Relaxed surfaces of Mo2Ta2C3 (R-3m)

Miller indices refer to the conventional cell with roughly a = 3.1 Å, c = 29.1 Å. A slab's termination, or an adsorbate's site, needn't be the most stable one. Unless it was free, the lattice is the bulk crystal's, which may come from another functional.

A (10-17) slab (12 C, 8 Mo and 8 Ta atoms), relaxed in RPBE:
28
Lattice="3.1343 0 0 -1.5672 11.7716 0 0 0 22.3245" pbc="T T F"
C 0 11.554 7.565
C 1.567 2.965 7.69
C 1.567 6.138 7.73
Ta 0 1.375 7.786
Mo 1.567 10.204 7.846
Ta 0 4.539 7.899
Mo 0 7.531 8.059
Mo 0 11.64 9.849
C 0 1.285 9.898
Ta 1.567 2.837 10.035
C 0 4.454 9.989
Ta 1.567 6.083 10.08
C 0 7.663 10.081
Mo 1.567 9.093 10.223
Mo 0 1.306 12.102
C 1.567 2.736 12.243
Ta 0 4.316 12.245
C 1.567 5.946 12.336
Ta 0 7.563 12.29
C 1.567 9.114 12.427
Mo 0 10.531 12.476
Mo 1.567 2.869 14.266
Ta 1.567 5.86 14.425
Mo 0 0.195 14.479
Ta 1.567 9.025 14.538
C 0 4.261 14.594
C 0 7.435 14.635
C 0 10.617 14.759

A (10-17) slab with CO added as an adsorbate (25 C, 16 Mo, 1 O and 16 Ta atoms), relaxed in RPBE with the first 28 atoms held:
58
Lattice="6.2686 0 0 -1.5672 11.7716 0 0 0 22.3245" pbc="T T F"
C 0 11.554 6.315
C 3.134 11.554 6.315
C 1.567 2.965 6.44
C 4.701 2.965 6.44
Ta 0 1.375 6.536
Ta 3.134 1.375 6.536
C 1.567 6.138 6.48
C 4.701 6.138 6.48
Ta 0 4.539 6.649
Ta 3.134 4.539 6.649
Mo 1.567 10.204 6.596
Mo 4.701 10.204 6.596
Mo 0 7.531 6.809
Mo 3.134 7.531 6.809
C 0 1.285 8.648
C 3.134 1.285 8.648
Mo 0 11.64 8.599
Mo 3.134 11.64 8.599
C 0 4.454 8.739
C 3.134 4.454 8.739
Ta 1.567 2.837 8.785
Ta 4.701 2.837 8.785
Ta 1.567 6.083 8.83
Ta 4.701 6.083 8.83
C 0 7.663 8.831
C 3.134 7.663 8.831
Mo 1.567 9.093 8.973
Mo 4.701 9.093 8.973
Mo -0.002 1.319 10.839
Mo 3.134 1.301 10.839
C 1.572 2.731 10.994
C 4.696 2.731 10.995
Ta -0.002 4.313 10.997
Ta 3.136 4.309 10.993
Ta 0 7.563 11.038
Ta 3.134 7.567 11.038
C 1.567 5.943 11.079
C 4.701 5.942 11.084
C 1.566 9.111 11.149
C 4.703 9.123 11.175
Mo 0.021 10.531 11.221
Mo 3.115 10.53 11.223
Mo 1.538 2.863 13.015
Mo 4.732 2.868 13.02
Mo 3.132 0.144 13.233
Ta 1.567 5.852 13.169
Ta 4.701 5.865 13.173
C 3.133 4.244 13.319
C 0.001 4.292 13.322
Ta 1.566 8.994 13.267
Ta 4.702 9.033 13.286
Mo -0.003 0.219 13.356
C -0.001 7.426 13.377
C 3.135 7.423 13.384
C 0.001 10.589 13.511
C 3.13 10.587 13.51
C -0.039 1.495 14.914
O -0.061 2.124 15.921

A (10-17) slab with CO added as an adsorbate (25 C, 16 Mo, 1 O and 16 Ta atoms), relaxed in RPBE with the first 28 atoms held:
58
Lattice="6.2686 0 0 -1.5672 11.7716 0 0 0 22.3245" pbc="T T F"
C 0 11.554 6.315
C 3.134 11.554 6.315
C 1.567 2.965 6.44
C 4.701 2.965 6.44
Ta 0 1.375 6.536
Ta 3.134 1.375 6.536
C 1.567 6.138 6.48
C 4.701 6.138 6.48
Ta 0 4.539 6.649
Ta 3.134 4.539 6.649
Mo 1.567 10.204 6.596
Mo 4.701 10.204 6.596
Mo 0 7.531 6.809
Mo 3.134 7.531 6.809
C 0 1.285 8.648
C 3.134 1.285 8.648
Mo 0 11.64 8.599
Mo 3.134 11.64 8.599
C 0 4.454 8.739
C 3.134 4.454 8.739
Ta 1.567 2.837 8.785
Ta 4.701 2.837 8.785
Ta 1.567 6.083 8.83
Ta 4.701 6.083 8.83
C 0 7.663 8.831
C 3.134 7.663 8.831
Mo 1.567 9.093 8.973
Mo 4.701 9.093 8.973
Mo 0.006 1.322 10.85
Mo 3.125 1.326 10.858
C 1.566 2.735 10.97
C 4.701 2.737 10.999
Ta 0.014 4.304 10.997
Ta 3.12 4.305 10.994
Ta 0.002 7.562 11.032
Ta 3.133 7.565 11.031
C 1.567 5.941 11.086
C 4.702 5.941 11.077
C 1.57 9.11 11.185
C 4.7 9.114 11.181
Mo 0.003 10.534 11.245
Mo 3.134 10.544 11.262
Mo 4.693 2.891 13.014
Mo 1.549 2.815 13.098
Mo 3.135 0.153 13.244
Ta 1.567 5.845 13.179
Ta 4.704 5.867 13.163
Mo 0.025 0.152 13.266
C -0.014 4.283 13.329
C 3.138 4.269 13.335
Ta 1.572 8.994 13.296
Ta 4.702 9 13.292
C 0 7.421 13.385
C 3.137 7.42 13.389
C 0.01 10.566 13.504
C 3.138 10.592 13.532
C 1.293 1.742 14.791
O 1.086 1.172 15.82
